Relaxed structures: Fm-3m NbN(100) on Fm-3m PbTe(100)

9 cells of NbN(100) on 4 of PbTe(100), with [01-1] along [011]; the film is strained by −1.5% and −1.5% in the plane and +0.8% along its normal. The learned potential PET-MAD placed the film on the substrate, for up to three pairs of terminations. DFT then relaxed up to 6 Å on each side of the interface, with the rest of the substrate held and the rest of the film rigid, and the same atoms of each slab alone.

The interface (54 N, 54 Nb, 28 Pb and 28 Te atoms), relaxed in r2SCAN+rVV10:
164
Lattice="9.2034 0 0 0 9.2034 0 0 0 48" pbc="T T F"
Te 2.296 2.303 7.103
Te 6.898 2.303 7.103
Te 2.296 6.905 7.103
Te 6.898 6.905 7.103
Pb 4.596 0.011 7.253
Pb 9.198 0.011 7.253
Pb 4.596 4.613 7.253
Pb 9.198 4.613 7.253
Pb 2.304 2.302 10.225
Pb 6.905 2.302 10.225
Pb 2.304 6.903 10.225
Pb 6.905 6.903 10.225
Te 0 4.597 10.325
Te 4.601 4.597 10.325
Te 0 9.199 10.325
Te 4.601 9.199 10.325
Pb 0 0 13.618
Pb 4.602 0 13.618
Te 2.301 2.301 13.618
Te 6.902 2.301 13.618
Pb 0 4.602 13.618
Pb 4.602 4.602 13.618
Te 2.301 6.902 13.618
Te 6.902 6.902 13.618
Te 0 0 16.872
Te 4.602 0 16.872
Pb 2.301 2.301 16.872
Pb 6.902 2.301 16.872
Te 0 4.602 16.872
Te 4.602 4.602 16.872
Pb 2.301 6.902 16.872
Pb 6.902 6.902 16.872
Pb 0 0 20.126
Pb 4.602 0 20.126
Te 2.301 2.301 20.126
Te 6.902 2.301 20.126
Pb 0 4.602 20.126
Pb 4.602 4.602 20.126
Te 2.301 6.902 20.126
Te 6.902 6.902 20.126
Te 0.003 4.602 23.284
Te 4.604 9.201 23.311
Pb 2.32 2.283 23.38
Pb 6.89 2.283 23.38
Te 4.604 4.602 23.413
Pb 2.319 6.919 23.38
Pb 6.891 6.919 23.38
Te 0.003 9.202 23.413
Pb 0.005 4.6 26.424
Pb 0.005 0.001 26.492
Pb 4.606 4.601 26.492
Te 6.944 2.334 26.648
Te 2.269 6.867 26.649
Te 2.271 2.334 26.651
Te 6.944 6.867 26.651
Pb 4.607 9.201 26.84
N 0.007 4.599 29.19
N 0.005 1.532 29.451
N 3.074 4.6 29.452
N 6.144 4.597 29.451
N 0.008 7.665 29.453
N 3.074 1.532 29.743
N 6.142 1.53 29.738
Nb 1.539 3.067 29.663
Nb 7.674 3.062 29.663
Nb 1.542 6.134 29.666
Nb 7.679 6.13 29.663
N 3.076 7.668 29.745
N 6.143 7.666 29.744
Nb 1.496 0 29.865
Nb 4.607 3.109 29.864
Nb 4.613 6.088 29.865
Nb 4.608 9.202 29.898
Nb 7.721 9.197 29.864
Nb 0.008 4.6 31.554
Nb 0.008 1.545 31.731
Nb 3.06 4.597 31.732
Nb 6.155 4.599 31.732
Nb 0.006 7.652 31.732
Nb 3.103 1.498 31.89
Nb 6.122 1.509 31.885
N 1.554 3.051 31.888
N 7.667 3.055 31.889
N 1.554 6.145 31.891
N 7.664 6.145 31.888
Nb 3.103 7.694 31.891
Nb 6.112 7.693 31.89
N 4.608 3.069 32.031
N 4.607 6.126 32.033
N 1.535 9.199 32.032
N 7.682 9.199 32.031
N 4.614 9.202 32.143
N 0.008 4.6 33.651
N 0.007 1.573 34.049
N 3.034 4.596 34.048
N 6.183 4.598 34.049
N 0.005 7.624 34.048
N 3.026 1.575 34.203
N 6.192 1.578 34.201
N 3.033 7.624 34.207
N 6.186 7.62 34.206
Nb 4.609 3.128 34.318
Nb 1.44 3.166 34.324
Nb 7.777 3.166 34.324
Nb 1.444 6.035 34.323
Nb 7.776 6.032 34.324
Nb 4.608 6.06 34.32
Nb 1.466 9.2 34.32
Nb 7.745 9.201 34.318
Nb 4.612 0.005 34.351
Nb 0.011 1.531 36.447
Nb 3.078 1.531 36.447
Nb 6.146 1.531 36.447
N 1.544 3.065 36.447
N 4.612 3.065 36.447
N 7.68 3.065 36.447
Nb 0.011 4.599 36.447
Nb 3.078 4.599 36.447
Nb 6.146 4.599 36.447
N 1.544 6.133 36.447
N 4.612 6.133 36.447
N 7.68 6.133 36.447
Nb 0.011 7.667 36.447
Nb 3.078 7.667 36.447
Nb 6.146 7.667 36.447
N 1.544 9.2 36.447
N 4.612 9.2 36.447
N 7.68 9.2 36.447
N 0.013 1.532 38.617
N 3.08 1.532 38.617
N 6.148 1.532 38.617
N 0.013 4.6 38.617
N 3.08 4.6 38.617
N 6.148 4.6 38.617
N 0.013 7.668 38.617
N 3.08 7.668 38.617
N 6.148 7.668 38.617
Nb 1.545 3.066 38.821
Nb 4.613 3.066 38.821
Nb 7.681 3.066 38.821
Nb 1.545 6.133 38.821
Nb 4.613 6.133 38.821
Nb 7.681 6.133 38.821
Nb 1.545 9.201 38.821
Nb 4.613 9.201 38.821
Nb 7.681 9.201 38.821
Nb 0.017 1.528 40.75
Nb 3.085 1.528 40.75
Nb 6.153 1.528 40.75
Nb 0.017 4.596 40.75
Nb 3.085 4.596 40.75
Nb 6.153 4.596 40.75
Nb 0.017 7.663 40.75
Nb 3.085 7.663 40.75
Nb 6.153 7.663 40.75
N 1.553 3.063 41.04
N 4.62 3.063 41.04
N 7.688 3.063 41.04
N 1.553 6.131 41.04
N 4.62 6.131 41.04
N 7.688 6.131 41.04
N 1.553 9.199 41.04
N 4.62 9.199 41.04
N 7.688 9.199 41.04

The strained slab of Fm-3m NbN(100) alone (54 N and 54 Nb atoms), relaxed in r2SCAN+rVV10:
108
Lattice="9.2034 0 0 0 9.2034 0 0 0 25.6" pbc="T T F"
N 0.156 1.457 6.942
N 3.225 1.454 6.945
N 6.29 1.452 6.933
N 0.154 4.52 6.929
N 3.224 4.524 6.941
N 6.293 4.522 6.941
N 0.157 7.589 6.943
N 3.222 7.588 6.933
N 6.291 7.592 6.943
Nb 1.69 2.99 7.294
Nb 4.756 2.99 7.294
Nb 7.823 2.989 7.293
Nb 1.687 6.055 7.294
Nb 4.759 6.056 7.294
Nb 7.824 6.057 7.293
Nb 1.687 9.126 7.295
Nb 4.755 9.124 7.295
Nb 7.826 9.124 7.295
Nb 6.294 1.45 9.237
Nb 0.159 4.517 9.236
Nb 3.227 7.585 9.237
Nb 0.163 1.448 9.252
Nb 3.226 1.452 9.255
Nb 3.23 4.516 9.251
Nb 6.293 4.52 9.253
Nb 0.158 7.588 9.254
Nb 6.298 7.584 9.252
N 1.694 2.986 9.444
N 4.763 2.983 9.443
N 7.827 2.982 9.444
N 1.692 6.05 9.444
N 4.761 6.054 9.444
N 7.83 6.051 9.442
N 1.695 9.119 9.444
N 4.76 9.118 9.447
N 7.829 9.122 9.445
N 0.176 1.441 11.529
N 6.284 1.447 11.493
N 3.217 1.467 11.533
N 0.149 4.514 11.489
N 3.244 4.509 11.528
N 6.285 4.534 11.529
N 0.148 7.602 11.531
N 3.216 7.581 11.492
N 6.313 7.576 11.53
Nb 1.669 3.019 11.814
Nb 4.784 2.971 11.813
Nb 7.819 2.976 11.808
Nb 1.683 6.042 11.808
Nb 7.851 6.036 11.813
Nb 4.738 6.086 11.814
Nb 1.715 9.104 11.813
Nb 4.751 9.11 11.808
Nb 7.805 9.155 11.814
Nb 0.188 1.43 13.914
Nb 3.255 1.43 13.914
Nb 6.323 1.43 13.914
N 1.722 2.964 13.914
N 4.789 2.964 13.914
N 7.857 2.964 13.914
Nb 0.188 4.498 13.914
Nb 3.255 4.498 13.914
Nb 6.323 4.498 13.914
N 1.722 6.031 13.914
N 4.789 6.031 13.914
N 7.857 6.031 13.914
Nb 0.188 7.565 13.914
Nb 3.255 7.565 13.914
Nb 6.323 7.565 13.914
N 1.722 9.099 13.914
N 4.789 9.099 13.914
N 7.857 9.099 13.914
N 0.19 1.431 16.084
N 3.257 1.431 16.084
N 6.325 1.431 16.084
N 0.19 4.499 16.084
N 3.257 4.499 16.084
N 6.325 4.499 16.084
N 0.19 7.567 16.084
N 3.257 7.567 16.084
N 6.325 7.567 16.084
Nb 1.722 2.964 16.288
Nb 4.79 2.964 16.288
Nb 7.858 2.964 16.288
Nb 1.722 6.032 16.288
Nb 4.79 6.032 16.288
Nb 7.858 6.032 16.288
Nb 1.722 9.1 16.288
Nb 4.79 9.1 16.288
Nb 7.858 9.1 16.288
Nb 0.194 1.427 18.217
Nb 3.262 1.427 18.217
Nb 6.33 1.427 18.217
Nb 0.194 4.494 18.217
Nb 3.262 4.494 18.217
Nb 6.33 4.494 18.217
Nb 0.194 7.562 18.217
Nb 3.262 7.562 18.217
Nb 6.33 7.562 18.217
N 1.73 2.962 18.507
N 4.797 2.962 18.507
N 7.865 2.962 18.507
N 1.73 6.03 18.507
N 4.797 6.03 18.507
N 7.865 6.03 18.507
N 1.73 9.097 18.507
N 4.797 9.097 18.507
N 7.865 9.097 18.507
